Relaxed surfaces of LiReO4 (P-1)

Miller indices refer to the conventional cell with roughly a = 6.9 Å, b = 8.4 Å, c = 9.7 Å, alpha = 96.8°, beta = 106.9°, gamma = 101.5°. A slab's termination, or an adsorbate's site, needn't be the most stable one. Unless it was free, the lattice is the bulk crystal's, which may come from another functional.

A (010) slab (12 Li, 48 O and 12 Re atoms), relaxed in r2SCAN with the first 42 atoms held:
72
Lattice="6.9078 0 0 2.8226 9.2531 0 0 0 32.2412" pbc="T T F"
O 2.908 2.322 11.771
O 6.008 4.496 12.015
Li 7.295 8.337 12.005
O 2.516 8.061 12.093
O 5.295 8.749 12.073
O 2.225 4.995 12.175
O 4.757 0.616 13.303
O 7.185 6.749 13.285
O 0.6 1.338 13.449
Re 5.984 5.497 13.424
Li 2.724 1.181 13.485
O 4.437 6.24 13.543
Li 2.412 6.566 13.548
Re 6.166 0.691 14.321
O 2.999 2.92 14.538
O 6.263 4.543 14.829
O 9.374 8.361 14.915
O 2.258 5.526 15.272
O 2.546 0.091 15.358
O 5.81 1.714 15.649
Re 2.643 3.943 15.866
Li 2.312 7.32 16.638
O 7.195 7.647 16.644
O 1.301 3.296 16.737
Li 6.085 3.452 16.702
Re 5.648 8.389 16.763
O 4.052 4.018 16.883
O 4.446 7.137 16.901
O 9.407 8.892 18.012
O 6.337 5.138 18.113
O 2.208 5.826 18.094
O 2.801 0.138 18.171
Li 4.336 5.55 18.182
O 5.901 2.311 18.416
Re 7.762 5.336 19.083
Re 6.285 0.842 19.201
O 1.239 3.867 19.869
Li 2.804 0.628 20.103
O 4.339 6.04 20.113
O 4.932 0.352 20.19
O 0.803 1.04 20.171
O 7.463 6.539 20.273
O 6.965 7.812 7.375
O 1.986 6.059 8.402
O 6.086 5.511 8.728
Re 7.325 6.754 8.655
Li 3.948 5.797 8.806
O 3.857 4.22 9.947
O 4.18 7.312 9.925
O 7.968 3.613 10.06
Li 5.999 4.08 10.113
O 7.338 7.645 10.138
O 0.659 0.725 10.286
Re 2.507 3.787 10.982
Re 3.87 8.537 11.101
Li 1.048 2.726 21.436
O 5.531 8.269 21.407
O 3.046 2.105 21.494
Re 4.301 7.046 21.518
O 5.84 2.724 21.591
O 2.777 7.83 21.578
Li 7.664 8.064 21.794
Re 4.485 2.123 22.484
O 4.51 6.079 22.933
O 4.819 0.534 23.044
O 8.037 3.939 22.965
O 7.645 6.707 23.241
O 4.219 3.151 23.84
Re 7.844 5.227 24.098
Li 4.384 4.951 24.577
O 6.423 4.956 25.052
O 2.369 5.307 25.068

A (10-1) slab (12 Li, 48 O and 12 Re atoms), relaxed in r2SCAN with the first 32 atoms held:
72
Lattice="8.4109 0 0 -2.5098 9.7985 0 0 0 28.7049" pbc="T T F"
Li 0.013 7.404 11.831
O 4.294 9.114 11.852
O -1.134 5.742 12.364
Li 3.146 7.453 12.385
O 4.941 1.315 12.669
O 1.648 6.15 12.752
Re 1.443 4.443 12.971
O 2.98 3.721 13.205
O 4.72 6.45 13.338
O -0.454 8.437 13.54
Li 6.415 0.364 13.686
Re 6.146 5.554 13.681
O 5.735 3.901 13.835
O -0.047 0.402 14.099
Li 4.258 2.522 14.27
O 2.943 8.463 14.281
O 0.456 4.139 14.355
Re -1.012 9.64 14.635
O 2.62 1.147 14.662
O 6.833 6.137 15.164
O 5.877 1.45 15.332
O 1.679 6.44 15.835
Re 2.801 7.746 15.861
O 3.842 3.448 16.142
Li 0.04 5.065 16.226
O -1.154 8.922 16.215
O 4.346 7.185 16.397
O 6.974 3.686 16.661
Re 6.564 2.033 16.815
Li 6.294 7.222 16.81
O 2.243 8.949 16.956
O 7.99 1.137 17.158
O 1.381 6.588 7.407
O -1.369 7.163 7.601
Li 5.181 7.334 7.677
O 4.399 5.649 8.091
Re 0.166 7.229 8.421
O 0.548 8.858 8.782
O 4.794 8.607 9.058
O 2.976 3.717 9.617
Re 4.169 4.968 9.661
O 5.226 0.901 9.918
O 0.097 6.282 9.902
O 5.691 4.359 10.231
O -0.056 1.145 10.26
Li 1.513 2.452 10.282
Re 5.415 9.294 10.516
Li -0.858 4.778 10.691
O 3.654 6.219 10.726
O -1.578 8.419 10.924
O 2.668 1.208 11.077
Re 4.245 0.544 11.269
O 0.703 3.746 11.545
O 1.6 8.624 11.523
O 1.327 3.9 17.247
Re 2.862 3.202 17.543
O -0.624 6.373 17.821
O 2.616 1.512 17.895
Li 1.189 0.08 17.957
O 5.419 1.842 18.102
Li 4.319 0.204 18.578
O 5.863 8.435 18.688
O 3.542 4.018 18.909
O 0.261 8.788 19.069
Re 0.087 7.066 19.253
O 1.641 6.348 19.501
O 3.304 9.215 19.651
Li 3.238 5.495 20.02
Re 4.782 8.432 20.072
O -0.892 6.735 20.604
O 4.431 6.804 20.554
O 5.504 9.284 21.353

A (11-2) slab (18 Li, 72 O and 18 Re atoms), relaxed in r2SCAN with the first 46 atoms held:
108
Lattice="11.4383 0 0 -2.88 11.5423 0 0 0 27.5885" pbc="T T F"
O 2.984 3.374 11.329
Re 0.211 10.818 11.372
Li 9.262 0.371 11.514
O -0.862 4.891 11.509
O 5.589 4.846 11.626
O 7.309 0.651 12.042
O 2.321 0.606 12.159
Li 3.636 5.126 12.154
O 9.914 2.123 12.339
Re 9.807 6.221 12.296
O 0.386 9.528 12.488
O 3.621 9.531 12.644
Li 6.349 6.462 12.839
O 7.419 10.753 12.758
O 8.238 5.749 12.864
O 4.334 6.857 13.218
O 4.924 1.529 13.324
Li 2.9 2.325 13.275
O 0.957 3.026 13.339
Re 6.621 1.302 13.503
O -0.664 6.786 13.627
Re -0.671 2.689 13.741
O 7.364 2.82 13.823
O 6.993 8.175 13.765
Re 3.589 8.306 13.848
O 3.582 4.208 13.962
Re 7.736 9.692 14.086
O 1.961 7.968 14.25
Li 0.018 8.67 14.313
O -2.005 9.465 14.265
O 10.023 4.137 14.371
Li 8.007 4.532 14.75
O 6.119 5.246 14.725
O 6.938 0.241 14.83
O 10.736 1.463 14.944
O 2.532 1.466 15.101
O 4.443 8.871 15.249
Re 4.55 4.773 15.293
Li -0.717 5.868 15.435
O 0.597 10.388 15.43
O 7.048 10.343 15.547
O 8.768 6.148 15.962
O 3.781 6.103 16.079
Li 5.095 10.623 16.074
Re 2.708 0.176 16.216
O -0.065 7.62 16.26
O 7.878 2.127 7.361
O 6.237 11.19 7.578
Li 4.768 6.543 7.82
O 2.927 6.827 8.119
Re 8.214 0.832 8.416
O 5.604 8.154 8.37
O 2.437 4.067 8.676
O 5.754 5.276 8.815
O 6.698 0.139 8.963
O 8.159 8.959 9.222
O 3.017 1.41 9.29
Li 4.97 0.969 9.365
O 0.48 7.586 9.359
Re 2.183 7.369 9.583
Li -1.35 8.504 9.581
Re 6.529 8.717 9.715
O 9.147 1.445 9.773
O 5.719 2.677 9.855
Re 2.222 2.853 9.852
O 2.906 8.874 9.99
O 0.527 2.595 10.083
Re 6.276 4.282 10.13
O -0.746 10.248 10.057
O 7.992 4.271 10.226
O 5.826 10.17 10.38
Li 10.066 3.057 10.52
Li 3.694 10.551 10.778
O 1.802 11.29 10.841
O 2.51 6.264 10.875
O 6.504 7.498 10.931
O -1.82 7.513 11.182
O 4.738 3.481 16.407
O 7.853 3.496 16.657
O 0.409 4.73 16.713
O -1.763 11.247 16.747
Li 10.663 0.443 16.81
Li 4.291 7.937 17.068
O 8.531 0.824 17.209
O 6.365 6.723 17.363
O 3.665 0.746 17.532
Re 8.08 6.713 17.459
O 2.392 8.399 17.506
O 0.012 2.12 17.598
Re 0.697 8.141 17.737
O 8.638 8.318 17.734
O 5.21 9.549 17.816
Re 7.828 2.277 17.873
Li 4.268 2.49 18.007
Re 0.735 3.625 18.006
O 2.438 3.409 18.23
Li -2.052 10.025 18.224
O -0.098 9.584 18.298
O 6.198 2.035 18.367
O 7.659 10.855 18.625
O 8.603 5.718 18.774
O 0.482 6.927 18.913
O 8.753 2.84 19.218
Re 6.142 10.162 19.172
O -0.008 4.167 19.469
Li 9.589 4.451 19.769
O 5.24 11.347 20.01
O 6.479 8.867 20.227

A (12-3) slab (30 Li, 120 O and 30 Re atoms), relaxed in r2SCAN with the first 90 atoms held:
180
Lattice="11.4383 0 0 -1.4207 17.4846 0 0 0 29.6053" pbc="T T F"
O 7.96 4.898 11.483
O 8.823 9.87 11.549
Re 8.08 8.319 11.577
O 5.902 16.087 11.582
O 0.044 11.276 11.788
Re 2.708 1.594 11.886
O 7.578 12.436 11.884
Li 7.975 0.495 11.993
Li 9.467 11.747 12.068
Li 10.689 1.95 12.361
Li 0.742 13.202 12.436
O 1.139 1.261 12.545
Re 6.009 12.103 12.543
O 8.673 2.42 12.642
O 1.394 15.094 12.847
O -0.106 3.827 12.88
Re 7.929 3.973 12.931
Re 0.637 5.378 12.852
O 0.757 8.799 12.946
O 10.227 13.593 12.887
O 5.24 13.575 13.011
O 3.675 2.442 13.057
O 2.334 5.197 13.077
O 8.397 7.582 13.109
O 3.992 8.837 13.098
Li 4.357 4.432 13.303
O 6.301 3.735 13.398
O 3.876 16.198 13.619
Li 5.819 15.501 13.714
O 6.185 11.096 13.919
O 1.779 12.35 13.909
O 7.842 14.736 13.94
O 7.922 0.006 13.961
O 4.936 6.357 14.006
O -0.051 6.339 14.13
O 9.42 11.134 14.072
Re 2.248 15.96 14.086
O -1.156 16.106 14.137
O 8.782 4.838 14.17
Re 9.539 14.555 14.165
O 2.924 0.028 14.376
O 10.458 1.188 14.472
Re 4.167 7.83 14.474
Li 9.434 6.731 14.581
Li 0.908 0.498 14.656
Li 0.71 8.186 14.949
Li 3.622 1.953 15.024
Re 8.889 0.854 15.131
O 2.598 7.497 15.133
O 10.132 8.657 15.23
O 4.274 3.846 15.435
Re 2.096 11.614 15.44
O 1.669 2.345 15.476
O 1.353 10.063 15.468
Re 9.388 10.209 15.519
O 2.216 15.035 15.534
O 8.12 2.327 15.599
O 5.135 8.679 15.645
O 3.794 11.433 15.665
O 9.856 13.819 15.697
O 5.451 15.073 15.686
Li 5.817 10.668 15.891
O 7.76 9.971 15.986
O 6.756 4.95 16.207
Li 8.699 4.252 16.302
O 4.659 1.102 16.497
O 10.722 3.488 16.528
O 9.381 6.242 16.549
O 7.644 17.332 16.507
O 6.396 12.594 16.594
Re 5.128 4.711 16.674
O 1.724 4.857 16.725
O 1.408 12.576 16.718
O -0.559 17.37 16.66
Re 0.981 3.306 16.753
O 10.242 11.075 16.758
O 4.383 6.264 16.964
O 0.479 7.424 17.06
Re 5.626 14.066 17.062
Li 2.368 6.734 17.244
Li -0.545 12.967 17.169
Li 2.169 14.422 17.537
Li 5.081 8.19 17.612
Re 10.349 7.091 17.719
O 4.058 13.733 17.721
O 0.153 14.893 17.818
Re 4.976 0.366 18.028
O 5.733 10.082 18.023
O 5.096 3.787 18.122
O 2.813 16.299 18.056
Li 9.191 1.055 7.418
O 10.028 2.77 7.543
O 7.335 1.339 7.673
O -0.569 13.995 7.977
O 1.087 3.769 8.325
O 10.211 0.002 8.607
O 4.912 2.443 8.702
Li 3.052 3.395 8.796
Re 10.868 3.648 8.776
O 3.649 5.212 8.786
O 0.558 11.584 8.79
O 5.379 16.228 8.841
Re 6.607 2.223 8.969
O 7.39 3.756 9.018
O 10.163 5.235 8.961
O 6.196 6.309 9.305
Re -0.298 12.967 9.31
Li 7.999 5.564 9.608
Li 10.696 6.997 9.935
Re 4.619 6.038 9.958
O 9.592 12.484 9.973
O 5.922 13.743 9.993
Re 9.219 16.761 10.119
Li 7.87 13.346 10.187
O 8.574 15.166 10.182
Re 5.144 15.279 10.237
O 10.752 2.779 10.254
O 8.772 7.347 10.3
O 3.879 7.548 10.345
O -0.056 8.813 10.277
O -0.51 16.695 10.277
O 6.895 1.423 10.476
O 2.53 2.597 10.502
O 0.647 13.843 10.505
O 3.446 15.088 10.505
Li 1.548 15.578 10.862
O 2.409 9.961 11.005
Li 4.311 9.342 11.212
O 0.313 6.095 11.313
O 3.472 0.118 11.426
O 9.957 0.2 11.426
O 4.733 5.041 11.36
O 6.386 8.504 11.366
O 5.049 11.231 11.409
Re 0.784 9.719 11.486
Re -0.587 16.45 18.119
O 6.67 0.181 18.24
O 8.324 3.644 18.245
O 3.099 8.484 18.179
O 9.584 8.566 18.179
O 6.586 14.938 18.196
O 1.305 2.589 18.293
Li 7.325 16.827 18.393
O 9.226 16.208 18.6
Li 10.088 10.591 18.743
O 10.526 6.087 19.103
O 6.162 7.261 19.129
O 8.19 11.081 19.1
O -0.45 12.326 19.1
O 9.178 1.137 19.26
O 4.285 1.338 19.305
O 0.708 9.474 19.328
O 0.254 17.356 19.329
O 2.305 5.905 19.351
Re 6.492 10.89 19.368
O 3.062 11.003 19.423
Li 3.766 12.823 19.419
Re 2.416 9.408 19.486
Re 8.438 2.646 19.647
O 5.713 12.426 19.612
O 2.044 13.685 19.632
Li 2.36 1.688 19.671
Li 5.057 3.121 19.998
O 6.861 2.376 20.3
Re 0.496 13.202 20.295
O 2.894 3.449 20.644
O 5.666 4.928 20.588
Re 6.449 6.461 20.636
O 9.407 3.472 20.82
Re 2.188 5.036 20.83
Li 10.004 5.29 20.81
O 6.257 9.941 20.764
O -0.36 14.585 20.816
O 8.145 6.241 20.904
O 2.845 8.683 20.998
O 0.531 4.916 21.28
O 0.766 12.174 21.628
O 5.721 7.345 21.933
O 3.028 5.914 22.062
Li 3.866 7.629 22.187
